Relaxed structures: Ba2Nb2O7

In Ba2Nb2O7, one Ba atom in 8 (12-fold site) was replaced by Na, Sc or Cs. All runs used one cell of 44 atoms, in which the atoms and the lattice relaxed.

Ba2Nb2O7 (P21), relaxed in r2SCAN:
{"group": "P2_1", "cell": {"a": 4.019, "b": 6.015, "c": 13.781, "beta": 98.38}, "sites": [["Ba", "2a", 0.0514, 0.5076, 0.1029], ["Ba", "2a", 0.2007, 0.0791, 0.4013], ["Nb", "2a", 0.3364, 0.0561, 0.6727], ["Nb", "2a", 0.4391, 0.5142, 0.8781], ["O", "2a", 0.053, 0.9839, 0.106], ["O", "2a", 0.1528, 0.5243, 0.3056], ["O", "2a", 0.2874, 0.8434, 0.5747], ["O", "2a", 0.2967, 0.2953, 0.5934], ["O", "2a", 0.3908, 0.7252, 0.7815], ["O", "2a", 0.4029, 0.2293, 0.8058], ["O", "2a", 0.4942, 0.7185, 0.9885]]}

Ba2Nb2O7 (started in P21), relaxed in PBEsol (doubtful: it relaxed to a cell whose proportions differ from the given one's by over 8%):
{"group": "Cmc2_1", "cell": {"a": 4.024, "b": 27.081, "c": 5.88}, "sites": [["Ba", "4a", 0, 0.0524, 0.9854], ["Ba", "4a", 0, 0.2026, 0.4438], ["Nb", "4a", 0, 0.3371, 0.4594], ["Nb", "4a", 0, 0.442, 0.9811], ["O", "4a", 0, 0.0509, 0.5011], ["O", "4a", 0, 0.1528, 0.9802], ["O", "4a", 0, 0.2887, 0.6803], ["O", "4a", 0, 0.2946, 0.2213], ["O", "4a", 0, 0.3941, 0.7567], ["O", "4a", 0, 0.4014, 0.2556], ["O", "4a", 0, 0.4972, 0.7583]]}

Ba2Nb2O7 (started in P21), relaxed in r2SCAN+D3(BJ)-ATM:
{"group": "Cmc2_1", "cell": {"a": 4.026, "b": 27.056, "c": 5.958}, "sites": [["Ba", "4a", 0, 0.0522, 0.5103], ["Ba", "4a", 0, 0.1995, 0.068], ["Nb", "4a", 0, 0.3357, 0.0494], ["Nb", "4a", 0, 0.4401, 0.5164], ["O", "4a", 0, 0.0524, 0.9913], ["O", "4a", 0, 0.1534, 0.5235], ["O", "4a", 0, 0.2873, 0.8324], ["O", "4a", 0, 0.2948, 0.2879], ["O", "4a", 0, 0.3915, 0.7315], ["O", "4a", 0, 0.4019, 0.2367], ["O", "4a", 0, 0.4955, 0.7295]]}

Ba2Nb2O7 (started in P21), relaxed in HSE06:
{"group": "Cmc2_1", "cell": {"a": 3.971, "b": 27.517, "c": 6.092}, "sites": [["Ba", "4a", 0, 0.0501, 0.5038], ["Ba", "4a", 0, 0.2028, 0.0985], ["Nb", "4a", 0, 0.3375, 0.0678], ["Nb", "4a", 0, 0.437, 0.5098], ["O", "4a", 0, 0.0541, 0.9699], ["O", "4a", 0, 0.1517, 0.5257], ["O", "4a", 0, 0.2877, 0.8631], ["O", "4a", 0, 0.3003, 0.3078], ["O", "4a", 0, 0.3897, 0.7145], ["O", "4a", 0, 0.4044, 0.2178], ["O", "4a", 0, 0.4919, 0.6981]]}

Na substituting for Ba (12-fold site) in Ba2Nb2O7 (P21), 1 in 8, spin-polarized, relaxed in r2SCAN (doubtful: the result may have an error that comes from the set-up or the analysis):
44
Lattice="4.0012 -0.001 -6.0382 4.0006 0.0013 6.0378 1.9999 -13.5522 -0.0028" pbc="T T T"
Ba 4.004 -5.458 -3.512
Na 6.002 -12.118 -3.431
Nb 4.03 -9.154 -3.348
O 6.001 -9.472 -3.126
Nb 5.99 -1.633 -3.11
O 4 -1.425 -2.91
O 4.022 -7.795 -2.081
O 2.005 -5.521 -1.797
O 5.997 -5.515 -1.792
O 2.004 -2.627 -1.366
O 5.996 -2.628 -1.366
O 3.978 -13.372 -1.293
O 8.022 -13.371 -1.294
O 3.916 -10.513 -1.315
O 8.085 -10.512 -1.313
Ba 2.001 -8.154 -0.497
Ba 6.001 -8.171 -0.432
Nb 2.003 -4.441 -0.358
Nb 6.001 -4.442 -0.353
O 8.001 -4.148 -0.159
Nb 4.002 -11.868 -0.104
Nb 7.999 -11.868 -0.104
O 4 -4.137 -0.15
Ba 4 -1.352 -0.06
Ba 8.002 -1.375 -0.016
O 1.999 -12.112 0.127
O 6 -12.045 0.137
O 2.004 -5.776 0.925
O 5.997 -5.784 0.928
O 3.966 -8.067 1.248
O 8.038 -8.068 1.249
O 3.969 -10.942 1.662
O 8.031 -10.943 1.662
O 1.991 -2.974 1.686
O 6.01 -2.976 1.686
O 2.033 -0.175 1.693
O 5.967 -0.176 1.692
Ba 3.997 -5.443 2.535
Nb 3.977 -9.15 2.689
O 6 -9.41 2.821
Nb 6.013 -1.633 2.927
Ba 6 -12.166 2.991
O 4 -1.439 3.158
O 3.978 -7.791 3.957

Na substituting for Ba (12-fold site) in Ba2Nb2O7 (P21), 1 in 8, spin-polarized, relaxed in PBEsol (doubtful):
44
Lattice="4.0104 0.0052 -5.894 4.0102 -0.0053 5.8939 2.0053 -13.4469 0.0115" pbc="T T T"
Na 6.015 -11.982 -3.29
Ba 4.017 -5.448 -3.294
Nb 4.038 -9.093 -3.185
Nb 6.004 -1.534 -3.058
O 6.016 -9.405 -3.023
O 4.011 -1.334 -2.921
O 4.036 -7.758 -1.896
O 2.01 -5.534 -1.658
O 6.01 -5.533 -1.646
O 3.986 -13.351 -1.388
O 8.044 -13.352 -1.387
O 3.921 -10.523 -1.367
O 8.112 -10.523 -1.368
O 2.013 -2.644 -1.417
O 6.008 -2.647 -1.417
Ba 2.006 -8.057 -0.369
Ba 6.014 -8.052 -0.285
Nb 2.006 -4.389 -0.254
Nb 6.013 -4.387 -0.247
Nb 4.012 -11.861 -0.116
Nb 8.021 -11.861 -0.116
O 4.01 -4.106 -0.109
O 8.021 -4.119 -0.126
Ba 4.01 -1.381 -0.087
Ba 8.021 -1.398 -0.058
O 6.015 -12.016 0.046
O 2.005 -12.084 0.058
O 2.009 -5.705 1.042
O 6.012 -5.707 1.054
O 3.971 -7.945 1.307
O 8.061 -7.945 1.305
O 6.031 -2.867 1.549
O 2.046 -0.101 1.521
O 5.974 -0.099 1.521
O 3.996 -10.82 1.553
O 8.035 -10.82 1.553
O 1.99 -2.871 1.55
Ba 4.004 -5.448 2.611
Nb 3.98 -9.098 2.71
O 6.016 -9.32 2.778
Nb 6.028 -1.537 2.836
Ba 6.015 -12.037 2.888
O 4.01 -1.38 2.994
O 3.985 -7.762 4

Na substituting for Ba (12-fold site) in Ba2Nb2O7 (P21), 1 in 8, spin-polarized, relaxed in r2SCAN+D3(BJ)-ATM (doubtful):
44
Lattice="4.0106 -0.0008 -5.9753 4.0105 0.0011 5.9752 2.0047 -13.442 -0.0023" pbc="T T T"
Na 6.017 -12.007 -3.38
Ba 4.014 -5.378 -3.413
Nb 4.041 -9.065 -3.278
O 6.016 -9.395 -3.079
Nb 6.002 -1.583 -3.092
O 4.01 -1.376 -2.925
O 4.038 -7.728 -1.998
O 2.011 -5.526 -1.735
O 6.009 -5.519 -1.731
O 3.99 -13.294 -1.351
O 8.04 -13.294 -1.351
O 2.012 -2.632 -1.398
O 6.008 -2.633 -1.397
O 3.92 -10.45 -1.327
O 8.11 -10.448 -1.325
Ba 2.006 -8.116 -0.44
Ba 6.015 -8.137 -0.358
Nb 2.007 -4.421 -0.315
Nb 6.014 -4.422 -0.311
O 8.02 -4.133 -0.158
Nb 4.012 -11.809 -0.114
Nb 8.018 -11.809 -0.114
O 4.01 -4.117 -0.14
Ba 4.01 -1.361 -0.075
Ba 8.021 -1.386 -0.038
O 2.005 -12.037 0.091
O 6.015 -11.958 0.096
O 2.01 -5.73 0.981
O 6.011 -5.741 0.984
O 3.969 -7.956 1.273
O 8.063 -7.958 1.273
O 3.976 -10.831 1.615
O 8.055 -10.833 1.617
O 1.987 -2.926 1.63
O 6.033 -2.93 1.632
O 2.041 -0.139 1.606
O 5.978 -0.141 1.603
Ba 4.006 -5.365 2.575
Nb 3.984 -9.061 2.698
O 6.015 -9.31 2.79
Ba 6.015 -12.045 2.946
Nb 6.03 -1.583 2.882
O 4.01 -1.412 3.075
O 3.982 -7.723 3.978

Sc substituting for Ba (12-fold site) in Ba2Nb2O7 (P21), 1 in 8, spin-polarized, relaxed in r2SCAN (doubtful: the result may have an error that comes from the set-up or the analysis):
44
Lattice="3.9975 0.1372 -6.0302 3.9975 -0.1587 6.0311 2.0362 -13.7507 0.3321" pbc="T T T"
Sc 6.036 -11.998 -3.681
Nb 4.069 -9.308 -3.148
O 6.047 -9.916 -2.988
Ba 4.007 -4.703 -3.046
Nb 5.958 -1.507 -2.961
O 4.001 -1.791 -2.768
O 4.163 -8.071 -1.821
O 2.03 -5.589 -1.462
O 3.997 -10.909 -1.379
O 8.08 -10.894 -1.37
O 5.952 -5.613 -1.405
O 6.094 -2.759 -1.432
O 1.901 -2.741 -1.43
O 1.986 -0.034 -1.261
O 6.009 -0.036 -1.262
Ba 2.051 -7.979 -0.32
O 3.991 -4.141 -0.06
Nb 4.097 -12.103 -0.035
Nb 7.976 -12.105 -0.033
Ba 6.036 -7.975 -0.046
Nb 1.979 -4.406 -0.039
Nb 5.994 -4.408 -0.015
O 7.99 -4.192 0.037
Ba 3.994 -1.491 0.004
Ba 7.993 -1.454 0.07
O 2.039 -12.302 0.303
O 6.037 -12.333 0.328
O 1.955 -5.697 1.284
O 6.024 -5.684 1.34
O 8.153 -8.435 1.417
O 3.922 -8.291 1.504
O 2.007 -2.827 1.547
O 5.981 -2.823 1.542
O 8.129 -11.289 1.776
O 3.949 -11.229 1.756
O 3.559 -13.769 2.373
O 8.537 -13.791 2.391
Nb 4.008 -9.451 2.893
O 3.999 -1.355 2.947
O 6.022 -9.67 2.973
Ba 3.957 -5.668 2.956
Ba 6.03 -12.44 3.123
Nb 6.029 -1.652 3.073
O 3.92 -8.161 4.207

Sc substituting for Ba (12-fold site) in Ba2Nb2O7 (P21), 1 in 8, spin-polarized, relaxed in PBEsol (doubtful: it relaxed to a cell whose proportions differ from the given one's by over 8%):
44
Lattice="3.9767 0.1126 -5.933 3.9785 -0.1469 5.9348 2.0481 -13.8354 0.2835" pbc="T T T"
Sc 6.027 -12.074 -3.668
O 6.048 -10.027 -2.959
Nb 4.077 -9.43 -3.041
Ba 3.981 -4.615 -2.998
Nb 5.935 -1.497 -2.974
O 3.978 -1.743 -2.803
O 7.891 -8.17 -1.691
O 4.183 -8.3 -1.623
O 2.048 -5.629 -1.452
O 1.892 -2.775 -1.505
O 6.055 -2.793 -1.504
O 4.056 -11.118 -1.428
O 8.021 -11.066 -1.401
O 5.879 -5.662 -1.388
O 1.969 -0.09 -1.29
O 5.986 -0.081 -1.307
Ba 2.066 -7.947 -0.242
Nb 7.962 -12.263 -0.051
Nb 1.969 -4.395 -0.058
O 3.965 -4.116 -0.13
Ba 3.973 -1.505 -0.055
Nb 4.104 -12.269 -0.047
Nb 5.948 -4.4 -0.034
O 7.943 -4.219 -0.029
Ba 7.949 -1.479 0.018
Ba 6.042 -7.934 0.076
O 2.052 -12.399 0.222
O 6.034 -12.527 0.323
O 1.955 -5.659 1.293
O 5.973 -5.637 1.357
O 1.98 -2.79 1.423
O 5.96 -2.786 1.417
O 8.149 -8.445 1.494
O 3.925 -8.304 1.557
O 3.96 -11.266 1.673
O 8.112 -11.332 1.693
O 3.59 -13.809 2.172
O 8.495 -13.838 2.203
O 3.977 -1.332 2.822
Nb 4.012 -9.547 2.891
Ba 6.025 -12.512 3.038
O 6.015 -9.76 2.961
Ba 3.924 -5.852 2.967
Nb 5.987 -1.624 2.966

Sc substituting for Ba (12-fold site) in Ba2Nb2O7 (P21), 1 in 8, spin-polarized, relaxed in r2SCAN+D3(BJ)-ATM (doubtful: the result may have an error that comes from the set-up or the analysis):
44
Lattice="3.9939 0.1214 -6.0308 3.9932 -0.1183 6.0318 1.9927 -13.4739 0.2747" pbc="T T T"
Sc 5.983 -11.752 -3.722
Nb 4.014 -9.044 -3.246
Ba 4.013 -5.039 -3.073
O 5.985 -9.645 -3.036
Nb 5.948 -1.507 -2.933
O 3.992 -1.806 -2.736
O 4.089 -7.714 -1.992
O 1.976 -5.517 -1.459
O 3.931 -10.554 -1.374
O 8.042 -10.544 -1.369
O 6.013 -5.524 -1.414
O 1.843 -2.707 -1.391
O 6.141 -2.715 -1.391
O 1.992 0.005 -1.266
O 5.995 0.006 -1.269
Ba 1.985 -7.931 -0.45
Ba 5.993 -7.92 -0.238
Nb 4.046 -11.801 -0.069
Nb 7.927 -11.798 -0.072
O 3.993 -4.087 -0.071
Nb 1.998 -4.385 0
Nb 5.994 -4.377 0.017
Ba 3.993 -1.455 0.022
O 7.989 -4.161 0.138
Ba 7.986 -1.42 0.104
O 1.992 -12.018 0.259
O 5.987 -12.015 0.28
O 3.894 -8.224 1.261
O 8.082 -8.149 1.308
O 2.057 -5.684 1.294
O 5.933 -5.675 1.331
O 2.056 -2.833 1.595
O 5.931 -2.815 1.59
O 8.077 -10.999 1.744
O 3.895 -11.026 1.757
O 3.49 -13.512 2.319
O 8.476 -13.494 2.325
Nb 3.965 -9.17 2.776
O 5.99 -9.409 2.896
Ba 3.977 -5.031 2.998
O 3.992 -1.329 2.969
Ba 5.99 -12.151 3.101
Nb 6.033 -1.622 3.101
O 3.887 -7.825 4.007

Cs substituting for Ba (12-fold site) in Ba2Nb2O7 (P21), 1 in 8, relaxed in r2SCAN (doubtful):
44
Lattice="3.9625 -0.0675 -6.2819 3.9601 0.0678 6.2793 1.9799 -13.7939 -0.1574" pbc="T T T"
Ba 3.953 -5.657 -4.134
Nb 3.96 -9.304 -3.553
O 5.941 -9.489 -3.414
O 3.961 -2.462 -3.351
Nb 5.989 -2.492 -3.28
Cs 5.943 -12.748 -3.004
O 3.911 -7.799 -2.445
O 5.868 -4.741 -2.446
O 4.122 -10.426 -1.433
O 7.762 -10.429 -1.436
O 5.957 -2.321 -1.356
O 1.965 -2.322 -1.344
Ba 5.939 -8.344 -0.764
O 3.669 -13.282 -0.727
O 8.212 -13.287 -0.725
Ba 1.987 -8.493 -0.647
Nb 1.986 -4.378 -0.601
Nb 5.911 -4.352 -0.601
O 7.923 -4.184 -0.464
O 3.956 -4.067 -0.364
Nb 3.961 -11.619 -0.02
Nb 7.935 -11.619 -0.023
O 1.98 -11.268 0.097
O 5.942 -11.987 0.194
Ba 7.926 -1.439 0.23
Ba 3.966 -1.254 0.159
O 2.016 -5.989 0.296
O 5.905 -5.952 0.317
O 4.041 -8.381 1.138
O 7.846 -8.36 1.134
O 6.007 -3.318 1.247
O 1.907 -3.353 1.257
O 4.013 -11.173 1.894
O 7.867 -11.166 1.888
Ba 3.965 -5.559 2.223
O 2.268 -0.722 2.374
O 5.646 -0.712 2.397
Nb 3.968 -9.242 2.732
O 3.96 -2.841 2.943
Nb 5.911 -2.417 3.015
O 5.942 -9.609 3.057
Ba 5.944 -12.447 3.216
O 4.011 -7.734 3.843
O 6.013 -4.648 3.823

Cs substituting for Ba (12-fold site) in Ba2Nb2O7 (P21), 1 in 8, relaxed in PBEsol:
44
Lattice="3.9441 -0.0674 -6.2358 3.9422 0.0672 6.2335 1.9717 -13.6564 -0.1568" pbc="T T T"
Ba 3.935 -5.612 -4.122
Nb 3.939 -9.214 -3.518
O 5.914 -9.397 -3.377
Nb 5.96 -2.469 -3.258
O 3.944 -2.419 -3.334
Cs 5.915 -12.629 -2.971
O 5.835 -4.688 -2.452
O 3.893 -7.702 -2.418
O 4.104 -10.312 -1.432
O 7.727 -10.314 -1.433
O 1.96 -2.291 -1.322
O 5.927 -2.289 -1.335
Ba 5.912 -8.263 -0.762
O 3.64 -13.159 -0.726
O 8.191 -13.165 -0.724
Ba 1.976 -8.411 -0.645
Nb 1.981 -4.336 -0.602
Nb 5.887 -4.309 -0.602
O 7.886 -4.149 -0.471
O 3.937 -4.027 -0.356
Nb 3.938 -11.503 -0.015
Nb 7.898 -11.505 -0.018
O 1.973 -11.136 0.106
O 5.916 -11.865 0.194
Ba 7.891 -1.439 0.226
Ba 3.949 -1.252 0.178
O 2.007 -5.945 0.307
O 5.877 -5.907 0.328
O 4.021 -8.304 1.114
O 7.811 -8.276 1.115
O 1.892 -3.314 1.233
O 5.987 -3.278 1.223
O 3.992 -11.082 1.901
O 7.837 -11.074 1.895
Ba 3.948 -5.504 2.195
O 2.278 -0.696 2.356
O 5.6 -0.686 2.38
Nb 3.948 -9.153 2.719
O 3.943 -2.824 2.911
O 5.916 -9.518 3.045
Nb 5.885 -2.393 2.991
Ba 5.917 -12.329 3.193
O 3.995 -7.636 3.822
O 5.992 -4.597 3.77

Cs substituting for Ba (12-fold site) in Ba2Nb2O7 (P21), 1 in 8, relaxed in r2SCAN+D3(BJ)-ATM:
44
Lattice="3.9563 -0.0695 -6.2638 3.9556 0.0695 6.2623 1.9778 -13.7387 -0.1613" pbc="T T T"
Ba 3.948 -5.639 -4.125
Nb 3.951 -9.266 -3.54
O 5.933 -9.449 -3.408
Nb 5.977 -2.48 -3.274
O 3.956 -2.45 -3.343
Cs 5.934 -12.7 -3
O 3.903 -7.761 -2.432
O 5.86 -4.724 -2.447
O 4.122 -10.383 -1.428
O 7.747 -10.386 -1.43
O 5.951 -2.308 -1.354
O 1.963 -2.309 -1.341
Ba 5.931 -8.309 -0.76
O 3.668 -13.237 -0.74
O 8.202 -13.242 -0.738
Ba 1.983 -8.463 -0.638
Nb 1.989 -4.364 -0.604
Nb 5.908 -4.336 -0.602
O 7.913 -4.169 -0.468
O 3.951 -4.051 -0.367
Nb 3.952 -11.579 -0.021
Nb 7.917 -11.581 -0.023
O 1.979 -11.235 0.096
O 5.935 -11.96 0.197
Ba 7.916 -1.429 0.231
Ba 3.96 -1.238 0.152
O 2.014 -5.973 0.295
O 5.897 -5.933 0.319
O 4.038 -8.337 1.136
O 7.832 -8.317 1.133
O 1.904 -3.34 1.248
O 6.002 -3.303 1.239
O 4.011 -11.128 1.889
O 7.858 -11.122 1.884
Ba 3.961 -5.542 2.215
O 2.262 -0.709 2.359
O 5.642 -0.698 2.382
Nb 3.962 -9.202 2.727
O 3.955 -2.824 2.931
Nb 5.9 -2.402 3.003
O 5.936 -9.572 3.055
Ba 5.935 -12.405 3.209
O 4.01 -7.694 3.839
O 6.006 -4.628 3.803
